Relaxed surfaces of Th3As4 (I-43d)

Miller indices refer to the conventional cell with roughly a = 8.9 Å. A slab's termination, or an adsorbate's site, needn't be the most stable one. Unless it was free, the lattice is the bulk crystal's, which may come from another functional.

A (100) slab (24 As and 18 Th atoms), relaxed in r2SCAN+rVV10 with the first 16 atoms held:
42
Lattice="8.8716 0 0 0 8.8716 0 0 0 28.9274" pbc="T T F"
As 5.13 5.13 12.246
As 3.742 8.178 12.246
Th 4.436 2.218 12.661
As 7.347 1.524 13.076
As 1.524 2.912 13.076
Th 1.109 0 13.77
Th 7.763 4.436 13.77
As 1.524 5.96 14.464
As 7.347 7.347 14.464
Th 4.436 6.654 14.879
As 3.742 0.694 15.294
As 5.13 3.742 15.294
Th 6.654 1.109 15.988
Th 2.218 3.327 15.988
As 0.694 0.694 16.682
As 8.178 3.742 16.682
As 7.912 3.665 7.907
Th 8.759 6.283 8.409
As 2.809 6.058 8.659
As 6.043 7.26 8.688
Th 5.381 4.39 9.313
Th 3.542 8.845 9.433
As 2.851 2.842 9.992
As 5.945 1.518 10.071
Th 8.784 2.327 10.395
As 0.714 8.307 10.663
As 8.159 5.152 10.99
Th 2.232 5.536 11.501
Th 6.715 7.8 11.496
Th -0.001 6.653 16.977
As 2.866 5.999 17.464
As 6.002 7.309 17.465
Th 5.427 4.442 18.346
Th 3.446 8.864 18.357
As 6.034 1.509 19.075
Th 0 2.219 19.084
As 2.84 2.93 19.08
As 7.974 4.991 19.883
As 0.894 8.317 19.877
Th 1.95 5.591 20.148
Th 6.919 7.717 20.146
As 4.422 6.684 20.732

A (100) slab (24 As and 18 Th atoms), relaxed in r2SCAN+rVV10:
42
Lattice="8.8716 0 0 0 8.8716 0 0 0 28.9274" pbc="T T F"
Th 1.156 8.501 8.1
As 7.31 7.789 8.316
As 1.79 5.861 8.472
Th 4.649 6.62 9.122
As 3.712 0.613 9.183
As 5.1 3.793 9.382
Th 6.601 1.258 10.02
Th 2.248 3.31 10.057
As 0.655 0.702 10.715
As 8.204 3.732 10.712
Th 8.85 6.587 11.091
As 2.919 5.973 11.581
As 6.017 7.394 11.579
Th 3.318 8.852 12.231
Th 5.564 4.441 12.261
As 5.955 1.506 12.926
As 2.9 2.91 12.918
Th 0.004 2.217 13.356
As 0.689 8.175 13.744
As 8.185 5.134 13.765
Th 2.218 5.549 14.464
Th 6.654 7.761 14.464
As 5.122 5.134 15.162
As 3.746 8.175 15.183
Th 4.432 2.217 15.571
As 7.352 1.506 16.001
As 1.536 2.91 16.009
Th 7.744 4.441 16.666
Th 1.118 8.852 16.697
As 1.517 5.973 17.347
As 7.29 7.394 17.349
Th 4.457 6.587 17.836
As 3.78 0.702 18.212
As 5.103 3.732 18.216
Th 6.707 1.258 18.907
Th 2.188 3.31 18.87
As 8.208 3.793 19.545
As 0.724 0.613 19.744
Th 8.658 6.62 19.806
As 2.645 5.861 20.456
As 5.998 7.789 20.612
Th 3.279 8.501 20.827

A (211) slab (24 As and 18 Th atoms), relaxed in r2SCAN+rVV10 with the first 18 atoms held:
42
Lattice="7.683 0 0 0 12.5463 0 0 0 26.3739" pbc="T T F"
As 3.441 0 11.32
As 7.282 6.273 11.32
As 4.721 8.429 11.432
As 0.88 10.391 11.432
As 2.482 3.137 11.998
As 6.324 3.137 11.998
Th 0.64 0.784 12.451
Th 4.482 5.489 12.451
As 2.16 7.254 13.243
As 6.002 11.565 13.243
Th 7.043 8.626 13.356
Th 3.201 10.194 13.356
Th 4.482 1.568 13.809
Th 0.64 4.705 13.809
As 2.16 0 14.942
As 6.002 6.273 14.942
As 7.282 2.155 15.054
As 3.441 4.118 15.054
As 2.458 1.834 7.941
As 6.3 4.439 7.941
As 7.613 9.273 8.446
As 3.772 9.547 8.446
Th 5.711 7.091 8.862
Th 1.869 11.729 8.862
As 7.169 0.871 9.646
Th 4.612 2.608 9.56
Th 0.771 3.665 9.56
As 3.327 5.403 9.646
Th 1.966 7.924 10.172
Th 5.807 10.895 10.172
As 1.105 9.326 15.997
As 4.947 9.493 15.997
Th 3.124 6.925 16.078
Th 6.965 11.895 16.078
Th 1.907 2.383 16.905
Th 5.749 3.89 16.905
As 4.629 1.08 17.147
As 0.788 5.193 17.147
Th 6.784 7.586 17.34
Th 2.942 11.234 17.34
As 0.812 0.202 18.436
As 4.654 6.071 18.436

A (310) slab (32 As and 24 Th atoms), relaxed in r2SCAN+rVV10 with the first 25 atoms held:
56
Lattice="8.8716 0 0 -4.4358 14.0272 0 0 0 26.5792" pbc="T T F"
Th -2.218 7.364 11.667
Th 0 10.871 11.667
As 0.694 1.928 11.756
As 3.742 6.575 11.842
As 1.524 13.588 11.842
Th 1.109 4.91 12.018
As 3.742 3.244 12.194
As -2.912 10.258 12.194
As 0.694 7.891 12.281
Th 6.654 2.455 12.369
Th 4.436 12.975 12.369
As -1.524 13.15 13.158
Th 3.327 9.118 13.421
As -1.524 5.086 13.683
Th 2.218 1.753 14.473
Th 4.436 5.26 14.473
As 8.178 0.964 14.647
As 5.96 7.978 14.647
As 0.694 10.344 14.561
Th 1.109 13.326 14.824
As 1.524 4.647 15
As 3.742 11.661 15
As 5.13 2.28 15.086
Th 0 7.364 15.174
Th -2.218 10.871 15.174
As 2.786 2.396 8.176
Th -1.14 6.475 8.195
As 5.054 7.52 8.705
As 1.412 5.3 8.914
Th 0.074 2.529 9.031
As -0.595 12.123 8.999
Th 2.131 13.037 9.117
As 5.988 1.837 9.285
Th -3.109 10.527 9.323
As -3.879 13.452 9.336
As -0.563 8.907 9.376
Th 4.305 4.456 9.537
Th 2.261 7.958 9.736
Th 3.27 0.663 10.44
As 7.243 4.72 10.35
As 2.954 10.646 10.713
As 2.924 7.626 16.176
Th 7.665 3.45 16.385
As -1.471 13.473 16.424
Th 2.124 10.321 17.134
Th -4.285 13.604 17.219
As -0.66 9.37 17.367
As 4.977 4.709 17.508
Th 5.768 7.807 17.544
As 1.439 2.388 17.586
Th 2.092 5.21 17.727
Th 4.323 1.662 17.783
As -0.642 6.021 17.784
As 4.96 10.632 17.915
As 1.585 13.243 17.911
As 7.12 1.289 18.679

A (321) slab (40 As and 30 Th atoms), relaxed in r2SCAN+rVV10 with the first 31 atoms held:
70
Lattice="7.683 0 0 -2.561 19.1648 0 0 0 28.9585" pbc="T T F"
Th 0.64 14.202 12.034
As 4.721 5.988 12.181
As 3.441 15.571 12.181
Th 4.482 2.909 12.627
As 0.88 7.915 12.552
As 3.441 10.053 12.85
Th 1.921 17.967 13.219
As 2.16 4.493 13.738
Th 0.64 1.882 13.812
As -0.401 16.213 14.035
Th -0.64 5.818 14.108
Th 0.64 10.609 14.108
As -1.359 13.005 14.108
As 2.482 13.005 14.108
Th 3.201 7.358 14.405
As 6.002 8.726 14.552
As 4.721 18.308 14.552
As 3.441 1.071 14.923
Th 4.482 15.229 14.998
As 6.002 3.208 15.221
Th 4.482 11.122 15.59
As 2.16 16.813 16.109
Th 0.64 14.202 16.183
As 2.16 9.368 16.406
Th 3.201 3.765 16.479
As 1.202 6.16 16.479
As 5.043 6.16 16.479
Th -0.64 18.138 16.479
Th 5.762 0.513 16.776
As 0.88 1.881 16.923
As -0.401 11.464 16.923
As 6.162 2.686 8.082
As 4.589 18.202 8.978
Th 3.392 15.525 9.323
Th 5.648 5.228 9.401
As -0.078 7.405 9.374
As 3.745 7.736 9.441
Th 4.622 0.512 9.465
Th 0.558 1.865 9.753
As 3.235 3.315 9.768
As 2.405 12.75 9.8
As -1.672 14.731 10.222
Th 1.821 9.736 10.277
As 1.021 16.942 10.394
Th 1.97 5.766 10.842
Th 5.812 8.649 11.432
As -0.507 11.248 11.351
As -0.414 3.955 11.612
Th -1.841 17.43 11.598
As 2.522 0.684 11.755
As 6.337 0.69 11.822
Th 4.516 12.71 11.788
As 3.469 13.36 17.289
Th -0.717 8.533 17.366
As -1.697 15.486 17.494
Th 7.036 4.241 17.836
Th 2.876 7.308 18.528
As 4.816 2.584 18.707
As 4.622 9.927 18.725
Th 1.948 11.231 18.772
Th 3.204 15.997 18.826
As 1.208 18.305 19.034
As 5.097 18.491 19.031
Th 5.765 12.788 19.072
As 1.88 4.461 19.386
Th 2.174 1.575 19.472
As 0.818 14.025 19.453
As 0.826 8.802 19.822
Th -0.818 16.406 20.068
As 4.742 14.701 20.939

A (611) slab (64 As and 48 Th atoms), relaxed in r2SCAN+rVV10 with the first 44 atoms held:
112
Lattice="12.5463 0 0 0 19.3352 0 0 0 26.458" pbc="T T F"
As 3.137 9.571 11.139
As 9.41 19.239 11.139
Th 3.921 3.307 11.228
Th 8.626 12.975 11.228
As 8.429 7.283 11.452
As 4.118 16.95 11.452
Th 7.841 2.29 12.127
Th 4.705 11.957 12.127
As 5.292 0.668 12.172
As 7.254 10.336 12.172
As 6.273 4.866 12.308
Th 5.489 7.887 12.307
As 6.273 14.534 12.308
Th 7.057 17.554 12.307
As 3.137 6.009 12.578
As 9.41 15.677 12.578
Th 10.194 9.413 12.667
Th 2.352 19.081 12.667
As 10.391 3.721 12.891
As 2.155 13.388 12.891
As 11.565 6.774 13.611
Th 1.568 8.396 13.567
As 0.981 16.441 13.611
Th 10.978 18.063 13.567
As 0 1.305 13.747
Th 0.784 4.325 13.747
As 0 10.972 13.747
Th 11.762 13.993 13.747
As 3.137 2.448 14.017
As 9.41 12.115 14.017
Th 8.626 5.851 14.106
Th 3.921 15.519 14.106
As 8.429 0.159 14.331
As 4.118 9.827 14.331
Th 4.705 4.834 15.006
Th 7.841 14.501 15.006
As 7.254 3.212 15.05
As 5.292 12.88 15.05
Th 5.489 0.763 15.186
As 6.273 7.41 15.187
Th 7.057 10.431 15.186
As 6.273 17.078 15.187
As 9.41 8.553 15.456
As 3.137 18.221 15.456
As 11.643 1.34 7.817
As 0.903 11.008 7.817
As 0.286 6.132 7.904
As 12.26 15.799 7.904
Th 1.361 3.494 8.123
Th 11.185 13.161 8.123
As 9.205 7.115 8.235
Th 11.643 8.714 8.197
As 3.341 16.783 8.235
Th 0.904 18.382 8.197
Th 8.728 0.95 8.555
As 3.97 4.648 8.562
Th 3.818 10.618 8.555
As 8.576 14.315 8.562
As 5.236 7.919 9.112
As 7.31 17.586 9.112
As 6.279 2.299 9.349
As 6.267 11.966 9.349
Th 6.975 5.325 9.384
Th 7.744 9.358 9.441
Th 5.571 14.993 9.384
Th 4.802 19.026 9.441
As 9.416 3.502 9.687
As 3.131 13.17 9.687
As 2.256 1.178 9.848
Th 2.453 6.869 9.819
As 10.29 10.845 9.848
Th 10.093 16.536 9.819
Th 10.919 5.831 10.608
Th 1.627 15.499 10.608
As 0.929 4.256 10.825
As 11.617 13.924 10.825
Th 11.747 1.763 10.871
As 0.009 8.404 10.894
Th 0.799 11.431 10.871
As 12.537 18.071 10.894
Th 10.192 2.33 15.705
Th 2.354 11.997 15.705
As 2.146 6.246 15.768
As 10.4 15.913 15.768
Th 1.52 1.13 16.45
Th 11.027 10.798 16.45
As 1.064 9.315 16.513
As 11.483 18.982 16.513
Th 11.698 6.865 16.656
Th 0.848 16.533 16.656
As 0.069 3.765 16.863
Th 3.885 8.411 16.911
As 12.477 13.432 16.863
Th 8.661 18.079 16.911
As 9.263 5.083 17.064
As 3.283 14.75 17.064
As 4.075 2.611 17.185
As 8.471 12.279 17.185
Th 7.843 7.581 17.744
Th 4.703 17.249 17.744
Th 6.868 3.408 17.884
Th 5.679 13.075 17.884
As 6.447 0.442 18.133
Th 2.558 4.7 18.109
As 6.099 10.11 18.133
Th 9.988 14.368 18.109
As 5.206 5.95 18.223
As 7.34 15.617 18.223
As 8.787 1.248 18.406
As 3.76 10.915 18.406
As 10.422 8.685 18.513
As 2.125 18.353 18.513

A (411) slab (40 As and 30 Th atoms), relaxed in r2SCAN+rVV10 with the first 28 atoms held:
70
Lattice="12.5463 0 0 -6.2732 13.3074 0 0 0 26.665" pbc="T T F"
Th -3.921 11.829 11.339
As 6.273 3.651 11.536
As 3.137 4.758 11.928
Th 5.489 6.654 11.862
As 10.391 2.449 11.992
As 7.254 9.103 11.992
Th 4.705 10.72 12.123
Th -2.352 8.132 12.385
As 6.273 13.262 12.582
Th 0.784 2.957 12.908
As 3.137 1.062 12.973
As -0.981 5.406 13.038
As 2.155 12.06 13.038
Th 1.568 7.023 13.169
Th 8.626 4.436 13.43
As 0 9.565 13.627
As -3.137 10.672 14.019
Th -0.784 12.568 13.953
As 7.254 1.71 14.083
As 4.118 8.364 14.083
Th 4.705 3.327 14.214
Th 10.194 0.739 14.476
As 6.273 5.869 14.673
Th 7.057 8.872 14.999
As 2.155 4.667 15.129
As -3.137 6.976 15.064
As 5.292 11.321 15.129
Th -4.705 12.938 15.26
As 4.345 3.822 8.04
Th 4.12 9.683 8.558
As 5.405 7.089 8.704
As 9.247 2.625 8.81
As 1.672 0.776 8.92
Th 6.987 4.482 8.884
Th 2.66 5.82 9.316
Th 7.888 8.556 9.259
As 6.406 11.112 9.349
As 0.943 3.049 9.749
As 2.885 12.022 9.656
Th 11.501 0.634 9.811
As -2.195 9.8 9.908
Th -1.521 4.654 10.181
Th 3.876 2.176 10.331
As 0.081 7.203 10.348
As 8.525 6.138 10.843
Th 0.615 10.303 10.823
As -0.931 12.887 10.829
As 3.083 8.444 10.868
Th 7.86 1.06 11.092
As -0.024 2.176 15.611
Th 2.391 10.389 15.693
Th -0.666 5.217 16.033
As 4.127 0.925 16.115
Th -1.602 9.429 16.168
As 9.281 3.417 16.346
As 0.928 7.743 16.255
Th 3.773 6.663 16.519
As 0.008 11.78 16.719
Th 6.927 1.359 16.93
Th 7.557 5.675 17.143
As -4.109 10.522 17.155
As 3.231 13.008 17.319
Th 2.374 2.799 17.5
As 5.228 3.97 17.471
As 6.049 8.127 17.876
Th 5.738 11.136 17.967
Th 11.147 1.976 18.174
As 0.944 0.34 18.325
As 3.731 8.963 18.277
As 0.185 4.309 18.656
